Relaxed point defects in MgBeTe2 (Pna21)

Each is one defect in a periodic cell, named by the atoms that it adds and removes. Nearby atoms may have rearranged, and its site needn't be the most stable one. Unless it was free, the lattice is the bulk crystal's, which may come from another functional.

Cu in place of one Be atom (Be23CuMg24Te48, charge -1), relaxed in r2SCAN:
96
Lattice="-7.3389 -8.6396 -7.0148 -7.3389 8.6396 -7.0148 14.6778 0 -7.0148" pbc="T T T"
Te 0.428 0.889 -18.468
Mg -4.311 1.056 -17.551
Be 3.11 -3.228 -17.542
Be -0.547 -1.084 -17.487
Mg 2.994 1.053 -17.537
Te 3.167 -3.378 -15.07
Te -7.755 -0.919 -15.067
Te 3.209 5.229 -15.067
Te -0.466 -0.916 -15.018
Te 6.499 -5.503 -14.775
Te -4.425 1.257 -14.756
Te 6.573 3.056 -14.752
Te 2.915 1.252 -14.739
Te -0.769 3.065 -14.738
Be 4.191 -5.366 -14.047
Mg 0.617 -3.262 -14.017
Mg -3.038 -1.062 -14.018
Mg 4.321 -1.063 -14.046
Mg -10.347 -1.034 -14.039
Be -6.788 1.091 -14.028
Be 0.545 1.092 -14.021
Be -3.124 3.229 -14.017
Be 4.208 3.233 -14.028
Mg 0.642 5.373 -14.039
Te 0.44 -7.729 -11.556
Te -3.233 -5.234 -11.566
Te 4.105 -5.229 -11.56
Te -6.909 0.915 -11.557
Te 7.78 0.91 -11.555
Te -10.566 3.398 -11.559
Te 4.11 3.405 -11.552
Te 0.44 0.916 -11.547
Te -3.234 3.4 -11.547
Te -6.582 -3.067 -11.255
Te 8.087 -3.075 -11.251
Te 4.428 -1.257 -11.253
Te 8.087 5.58 -11.25
Te 0.754 -3.068 -11.232
Te -10.249 -1.257 -11.245
Te -2.917 -1.255 -11.231
Te 0.758 5.572 -11.249
Te 4.429 7.382 -11.246
Mg -8.007 -5.377 -10.499
Mg -0.66 -5.384 -10.522
Mg 6.694 -5.406 -10.523
Be -4.223 -3.239 -10.514
Be 3.126 -3.238 -10.522
Be 10.455 -3.24 -10.528
Be -7.89 -1.097 -10.518
Be -0.549 -1.089 -10.515
Be 6.796 -1.1 -10.524
Mg -4.337 1.055 -10.525
Mg 3.021 1.054 -10.532
Mg 10.363 1.056 -10.521
Mg -8.001 3.267 -10.522
Mg -0.654 3.263 -10.524
Mg 6.698 3.269 -10.535
Be -4.219 5.409 -10.516
Be 3.125 5.414 -10.523
Be -0.547 7.546 -10.518
Te -4.117 -3.416 -8.05
Te 3.247 -3.406 -8.054
Te 6.897 -0.912 -8.052
Te 3.224 5.227 -8.051
Te -7.775 -0.91 -8.048
Te -0.45 -0.907 -8.048
Te -4.115 5.242 -8.047
Te -4.32 -7.367 -7.749
Te -0.714 -5.556 -7.739
Te -4.436 1.261 -7.744
Te 2.901 1.254 -7.743
Te 10.247 1.26 -7.738
Te -0.766 3.066 -7.74
Te 6.573 3.057 -7.746
Cu -6.78 -7.537 -6.998
Be -3.083 -5.415 -7.025
Mg -6.72 -3.288 -7.032
Mg 0.671 -3.249 -7.032
Mg -3.04 -1.065 -7.035
Mg 4.322 -1.053 -7.019
Mg 11.694 -1.059 -7.039
Be -6.804 1.09 -7.014
Be 0.537 1.092 -6.994
Be 7.889 1.089 -7.015
Be -3.137 3.24 -7.015
Be 4.212 3.228 -7.015
Mg -6.718 5.395 -7.037
Mg 0.648 5.374 -7.016
Te 0.435 0.907 -4.532
Te -3.241 3.404 -4.547
Te 0.765 -3.083 -4.257
Te -2.933 -1.26 -4.258
Te 4.432 -1.262 -4.241
Be -0.567 -1.126 -3.518
Mg 3.02 1.056 -3.479
Te -0.472 -0.977 -1.102

Cu in place of one Be atom (Be23CuMg24Te48, atomic moments summing to 0.7 μB), relaxed in r2SCAN:
96
Lattice="-7.3389 -8.6396 -7.0148 -7.3389 8.6396 -7.0148 14.6778 0 -7.0148" pbc="T T T"
Te 0.387 0.911 -18.478
Be 3.125 -3.223 -17.548
Be -0.554 -1.089 -17.488
Mg -4.312 1.055 -17.55
Mg 2.993 1.071 -17.547
Te 3.23 -3.402 -15.075
Te -7.786 -0.908 -15.072
Te 3.216 5.228 -15.071
Te -0.446 -0.927 -15.026
Te -4.431 1.259 -14.76
Te 2.904 1.252 -14.756
Te -0.766 3.068 -14.733
Be 4.205 -5.407 -14.02
Mg 0.648 -3.274 -14.022
Mg -3.033 -1.058 -14.029
Mg 4.323 -1.052 -14.04
Mg -10.379 -1.038 -14.048
Be -6.799 1.093 -14.036
Be 0.541 1.09 -14.023
Be -3.128 3.234 -14.024
Be 4.206 3.229 -14.033
Mg 0.645 5.381 -14.035
Te 0.447 -7.723 -11.565
Te -3.225 -5.213 -11.582
Te 4.112 -5.232 -11.559
Te -6.899 0.918 -11.568
Te 0.447 0.921 -11.554
Te 7.786 0.917 -11.564
Te -10.572 3.405 -11.572
Te -3.224 3.404 -11.556
Te 4.111 3.407 -11.561
Te -6.579 -3.057 -11.267
Te 4.436 -1.252 -11.254
Te -10.26 -1.239 -11.262
Te 0.762 5.582 -11.25
Te 0.767 -3.063 -11.243
Te 8.101 -3.058 -11.246
Te -2.907 -1.247 -11.248
Te 8.097 5.585 -11.245
Te 4.432 7.381 -11.247
Mg -7.979 -5.375 -10.546
Mg -0.652 -5.376 -10.542
Mg 6.689 -5.362 -10.497
Be -4.216 -3.219 -10.533
Be 3.133 -3.228 -10.527
Be 10.467 -3.233 -10.527
Be -7.89 -1.083 -10.537
Be -0.541 -1.083 -10.529
Be 6.8 -1.085 -10.524
Mg -4.325 1.061 -10.531
Mg 3.023 1.059 -10.533
Mg 10.367 1.06 -10.533
Mg -7.993 3.266 -10.535
Mg -0.645 3.269 -10.532
Mg 6.693 3.269 -10.537
Be -4.211 5.409 -10.532
Be 3.125 5.411 -10.53
Be -0.541 7.556 -10.527
Te -4.102 -3.382 -8.065
Te 3.244 -3.403 -8.062
Te -7.783 -0.902 -8.066
Te -0.435 -0.903 -8.064
Te 6.904 -0.909 -8.055
Te -4.121 5.246 -8.06
Te 3.224 5.238 -8.062
Te -4.352 -7.327 -7.819
Te -0.743 -5.563 -7.758
Te -8.113 -5.484 -7.763
Te -8.109 3.051 -7.75
Te 6.585 3.064 -7.752
Te 10.265 1.25 -7.743
Te -4.433 1.271 -7.746
Te 2.908 1.263 -7.746
Te -0.761 3.073 -7.746
Mg 0.663 -3.252 -7.053
Cu -6.79 -7.584 -7.004
Be -3.107 -5.374 -7.028
Mg -6.677 -3.228 -7.016
Mg 11.685 -1.074 -7.025
Mg -3.013 -1.037 -7.038
Mg 4.324 -1.05 -7.032
Be -6.799 1.09 -7.021
Be 0.543 1.097 -7.016
Be 7.891 1.089 -7.019
Be -3.127 3.245 -7.022
Be 4.215 3.239 -7.028
Mg -6.708 5.351 -7.02
Mg 0.645 5.383 -7.033
Te 0.439 0.905 -4.551
Te -3.227 3.413 -4.55
Te 0.774 -3.085 -4.273
Te -2.915 -1.257 -4.256
Te 4.44 -1.262 -4.251
Mg 3.036 1.064 -3.566
Be -0.543 -1.131 -3.547
Te -0.459 -1.009 -1.116
